Relaxed structures: Fm-3m PbS(110) on Ia-3d Y3Al5O12(110)

4 cells of PbS(110) on 1 of Y3Al5O12(110), with [1-11] along [1-1-1]; the film is strained by +0.8% and +0.8% in the plane and −0.6% along its normal. The learned potential PET-MAD placed the film on the substrate, for up to three pairs of terminations. DFT then relaxed up to 6 Å on each side of the interface, with the rest of the substrate held and the rest of the film rigid, and the same atoms of each slab alone.

The interface (50 Al, 120 O, 44 Pb, 44 S and 30 Y atoms), relaxed in r2SCAN+rVV10:
288
Lattice="10.3752 0 0 -3.4584 9.7819 0 0 0 57.6" pbc="T T F"
O 2.892 2.296 6.834
O 6.025 1.923 6.932
Y 6.268 4.743 7.187
O -0.396 4.885 7.542
Al 4.393 2.214 7.6
O 2.365 5.058 7.611
Y 1.126 3.179 7.702
O 9.148 1.067 7.829
Al 7.525 1.707 7.922
O 2.607 8.514 7.941
Y 0.945 6.583 8.027
O 4.731 6.338 8.17
Al 4.174 7.964 8.235
O 7.456 6.003 8.28
O 7.617 3.453 8.371
O 4.798 3.785 8.361
O 1.243 1.221 8.915
O 0.262 8.615 8.905
Al -1.569 4.86 8.965
Al 3.474 4.933 9.04
Al 10.16 0.236 9.12
Al 1.756 9.605 9.16
O 5.304 8.722 9.291
O 6.725 1.007 9.382
O 4.188 1.4 9.389
O 2.338 3.563 9.727
O -0.522 6.25 9.79
O -0.543 3.616 9.919
O 2.372 6.262 9.896
Al 2.487 1.818 9.951
Y 6.206 6.728 10.026
O -2.572 8.49 9.983
Al -0.863 7.964 10.056
Y 6.189 3.144 10.186
O 4.669 4.9 10.6
O 7.504 4.935 10.628
O 9.819 0.797 10.835
O 2.14 9.021 10.85
Y 0.882 4.869 11.137
Al 9.49 2.49 11.195
Al 2.604 7.348 11.244
Y 7.756 0.021 11.269
O 4.287 7.559 11.649
O 2.281 1.379 11.678
O 7.802 2.295 11.666
O -0.493 8.421 11.769
O 5.27 2.787 12.246
Al 4.314 4.298 12.214
Al 7.79 5.514 12.25
Y -2.606 9.163 12.198
Y 4.281 0.581 12.277
O 6.797 6.979 12.276
O 0.138 3.12 12.475
O 1.591 6.662 12.475
O 2.621 3.998 12.618
O -0.892 5.784 12.618
O 6.45 0.593 13.139
O 5.654 9.189 13.139
Al 1.729 2.446 13.307
Al 6.917 2.446 13.307
Al 0 7.336 13.307
Al 5.188 7.336 13.307
O 7.383 4.298 13.475
O 4.721 5.483 13.475
O 0.837 0.893 13.996
O 0.892 8.889 13.996
O 3.321 1.771 14.139
O -1.592 8.011 14.139
O 8.508 2.062 14.307
O 3.596 7.72 14.307
Al 9.511 0.611 14.366
Y -0.865 4.28 14.366
Y 2.594 5.502 14.366
Al 2.594 9.171 14.366
O 1.263 3.517 14.828
O 0.467 6.264 14.828
O 6.025 2.625 14.996
O 6.08 7.157 14.996
Y 2.594 0 15.425
Al 4.323 2.446 15.425
Y 6.052 4.891 15.425
Al -2.594 7.336 15.425
O 3.925 4.11 15.854
O 8.18 5.672 15.854
O 9.209 0.083 16.022
O 2.895 9.699 16.022
Y 7.781 1.834 16.484
Al 0.865 3.057 16.484
O -0.837 3.518 16.543
O 2.567 6.264 16.543
Al 0.865 6.725 16.484
Y 4.323 7.948 16.484
O 4.021 1.276 16.711
O -2.292 8.506 16.711
O 1.166 1.358 16.854
O 0.563 8.424 16.854
O 7.054 3.833 17.375
O 5.05 5.949 17.375
Al 0 0 17.543
Al 5.188 0 17.543
Al -1.729 4.891 17.543
Al 3.458 4.891 17.543
O 1.867 3.833 17.711
O -0.138 5.949 17.711
O 6.354 1.358 18.231
O 5.751 8.424 18.231
O 9.209 1.276 18.375
O 2.895 8.506 18.375
O 4.35 3.518 18.542
O 7.754 6.264 18.542
Y 2.594 1.834 18.602
Al 6.052 3.057 18.602
Al 6.052 6.725 18.602
Y -0.865 7.948 18.602
O 4.021 0.083 19.063
O -2.292 9.699 19.063
O -1.263 4.11 19.231
O 2.992 5.672 19.231
Y 7.781 0 19.66
Al -0.865 2.446 19.66
Y 0.865 4.891 19.66
Al 2.594 7.336 19.66
O 0.837 2.625 20.09
O 0.892 7.157 20.09
O 6.45 3.517 20.258
O 5.654 6.264 20.258
Al 4.323 0.611 20.719
Y 4.323 4.28 20.719
Y 7.781 5.502 20.719
Al -2.594 9.171 20.719
O 3.321 2.062 20.778
O -1.592 7.72 20.778
O 8.508 1.771 20.946
O 3.596 8.011 20.946
O 6.025 0.893 21.089
O 6.08 8.889 21.089
O 2.196 4.298 21.61
O -0.467 5.483 21.61
Al 1.729 2.446 21.778
Al 6.917 2.446 21.778
Al 0 7.336 21.778
Al 5.188 7.336 21.778
O 1.263 0.593 21.946
O 0.467 9.189 21.946
O 7.818 4.004 22.471
O 4.294 5.793 22.459
O 5.318 3.145 22.578
O 6.781 6.686 22.609
O 0.132 2.816 22.818
Al 2.59 5.506 22.831
O 1.606 6.974 22.798
Y 2.611 9.153 22.815
Y 9.527 0.619 22.86
Al -0.85 4.282 22.869
O 7.398 1.356 23.275
O 4.723 8.408 23.325
O -0.903 7.525 23.436
O 2.587 2.258 23.48
Al 4.283 2.507 23.848
Y -0.877 9.78 23.834
Y 6.062 4.902 23.884
Al -2.585 7.351 23.896
O 4.712 0.828 24.179
O -2.955 9.01 24.411
O -0.555 4.809 24.539
O 2.298 4.935 24.453
Al 7.777 1.814 24.925
Y 0.901 6.701 25.009
Al 4.332 7.925 24.981
O 9.471 1.335 25.08
Y 0.89 3.076 25.077
O 4.638 3.638 25.14
O 2.63 8.463 25.088
O 7.501 6.174 25.163
O 7.454 3.487 25.279
O 4.682 6.249 25.33
O 0.111 8.8 25.744
Al 5.062 0.141 25.795
Al 3.443 4.921 26.038
Al 8.628 4.877 26.049
Al 0.041 0.016 26.131
O 6.724 0.974 26.082
O 1.577 1.071 26.069
O 5.351 8.69 26.234
O 2.418 3.502 26.692
O 2.239 6.15 26.715
O -0.657 6.362 26.723
O -0.574 3.62 26.892
O 4.383 1.36 26.977
Y 5.976 3.14 27.016
Y 6.224 6.567 27.084
Al -0.815 8.095 27.091
Al 2.725 1.862 27.187
O -2.528 8.473 27.235
O 7.421 4.855 27.434
O 4.688 4.861 27.522
Y 4.185 9.683 27.801
O 9.665 0.877 27.859
Al 9.129 2.596 28.136
Pb 0.852 5.393 28.221
O 7.418 2.033 28.424
S 0.828 8.368 28.705
S 5.066 7.631 29.44
S 2.291 1.896 29.47
Pb 3.808 5.106 29.625
Pb -2.891 9.433 29.648
S -1.213 3.784 30.109
Pb 4.099 0.269 30.767
Pb 7.28 2.023 30.797
S 5.562 3.994 31.438
Pb 7.702 5.856 31.909
S 9.661 0.863 32.05
Pb 0.798 3.255 31.992
S -1.008 8.353 31.991
S 2.462 6.02 32.177
Pb 4.163 8.234 32.241
S -1.054 4.618 33.857
Pb 4.085 4.599 33.973
S 5.989 7.038 33.952
Pb 0.735 7.125 34.027
Pb -2.531 9.541 34.027
S 2.48 2.192 34.19
S 2.52 9.541 34.174
Pb 7.694 2.077 34.33
Pb 4.216 0.95 36.184
S 9.404 0.95 36.184
Pb 0.758 3.396 36.184
S 5.946 3.396 36.184
S 2.487 5.841 36.184
Pb 7.675 5.841 36.184
S -0.971 8.286 36.184
Pb 4.216 8.286 36.184
S 2.487 2.173 38.273
Pb 7.675 2.173 38.273
S -0.971 4.618 38.273
Pb 4.216 4.618 38.273
Pb 0.758 7.064 38.273
S 5.946 7.064 38.273
Pb -2.7 9.509 38.273
S 2.487 9.509 38.273
Pb 4.216 0.95 40.361
S 9.404 0.95 40.361
Pb 0.758 3.396 40.361
S 5.946 3.396 40.361
S 2.487 5.841 40.361
Pb 7.675 5.841 40.361
S -0.971 8.286 40.361
Pb 4.216 8.286 40.361
S 2.487 2.173 42.45
Pb 7.675 2.173 42.45
S -0.971 4.618 42.45
Pb 4.216 4.618 42.45
Pb 0.758 7.064 42.45
S 5.946 7.064 42.45
Pb -2.7 9.509 42.45
S 2.487 9.509 42.45
Pb 4.216 0.95 44.538
S 9.404 0.95 44.538
Pb 0.758 3.396 44.538
S 5.946 3.396 44.538
S 2.487 5.841 44.538
Pb 7.675 5.841 44.538
S -0.971 8.286 44.538
Pb 4.216 8.286 44.538
Pb 7.616 2.09 46.546
S 2.552 2.265 46.518
Pb 4.158 4.536 46.546
S -0.907 4.71 46.518
Pb 0.7 6.981 46.546
S 6.01 7.156 46.518
Pb -2.759 9.427 46.546
S 2.552 9.601 46.518
Pb 4.184 0.911 48.843
Pb 0.726 3.356 48.843
Pb 7.643 5.802 48.843
Pb 4.184 8.247 48.843
S 9.356 0.875 48.917
S 5.898 3.32 48.917
S 2.439 5.766 48.917
S -1.019 8.211 48.917
S 2.359 1.995 50.671
Pb 7.742 2.269 50.747
S -1.099 4.44 50.671
Pb 4.284 4.715 50.747
S 5.818 6.886 50.671
Pb 0.825 7.16 50.747
S 2.359 9.331 50.671
Pb -2.633 9.606 50.747

The strained slab of Fm-3m PbS(110) alone (44 Pb and 44 S atoms), relaxed in r2SCAN+rVV10:
88
Lattice="10.3752 0 0 -3.4584 9.7819 0 0 0 34.56" pbc="T T F"
Pb 7.518 1.931 6.913
Pb 4.06 4.376 6.912
Pb 0.601 6.823 6.913
Pb -2.857 9.267 6.913
S 2.526 2.207 6.991
S -0.933 4.654 6.991
S 5.984 7.099 6.992
S 2.525 9.545 6.991
S 9.372 0.883 8.73
S 5.912 3.328 8.731
S 2.455 5.775 8.729
S -1.004 8.219 8.731
Pb 4.164 0.857 8.811
Pb 0.707 3.304 8.81
Pb 7.622 5.748 8.811
Pb 4.164 8.194 8.81
Pb 7.617 2.071 11.089
S 2.583 2.287 11.122
Pb 4.159 4.517 11.088
S -0.876 4.732 11.121
Pb 0.7 6.962 11.088
S 6.041 7.178 11.121
Pb -2.758 9.409 11.089
S 2.583 9.624 11.122
Pb 4.225 0.942 13.101
S 9.413 0.942 13.101
Pb 0.767 3.387 13.101
S 5.954 3.387 13.101
S 2.496 5.833 13.101
Pb 7.684 5.833 13.101
S -0.962 8.278 13.101
Pb 4.225 8.278 13.101
S 2.496 2.164 15.19
Pb 7.684 2.164 15.19
S -0.962 4.61 15.19
Pb 4.225 4.61 15.19
Pb 0.767 7.055 15.19
S 5.954 7.055 15.19
Pb -2.692 9.501 15.19
S 2.496 9.501 15.19
Pb 4.225 0.942 17.279
S 9.413 0.942 17.279
Pb 0.767 3.387 17.279
S 5.954 3.387 17.279
S 2.496 5.833 17.279
Pb 7.684 5.833 17.279
S -0.962 8.278 17.279
Pb 4.225 8.278 17.279
S 2.496 2.164 19.367
Pb 7.684 2.164 19.367
S -0.962 4.61 19.367
Pb 4.225 4.61 19.367
Pb 0.767 7.055 19.367
S 5.954 7.055 19.367
Pb -2.692 9.501 19.367
S 2.496 9.501 19.367
Pb 4.225 0.942 21.456
S 9.413 0.942 21.456
Pb 0.767 3.387 21.456
S 5.954 3.387 21.456
S 2.496 5.833 21.456
Pb 7.684 5.833 21.456
S -0.962 8.278 21.456
Pb 4.225 8.278 21.456
S 2.56 2.256 23.436
S -0.898 4.702 23.436
S 6.019 7.147 23.436
S 2.56 9.593 23.436
Pb 7.625 2.082 23.464
Pb 4.167 4.527 23.464
Pb 0.708 6.973 23.464
Pb -2.75 9.418 23.464
Pb 4.193 0.902 25.76
S 9.365 0.867 25.834
Pb 0.735 3.348 25.76
S 5.907 3.312 25.834
S 2.448 5.758 25.834
Pb 7.651 5.793 25.76
S -1.01 8.203 25.834
Pb 4.193 8.239 25.76
S 2.368 1.986 27.588
S -1.09 4.432 27.588
S 5.826 6.877 27.588
S 2.368 9.323 27.588
Pb 7.751 2.261 27.665
Pb 4.292 4.706 27.665
Pb 0.834 7.152 27.665
Pb -2.624 9.597 27.665
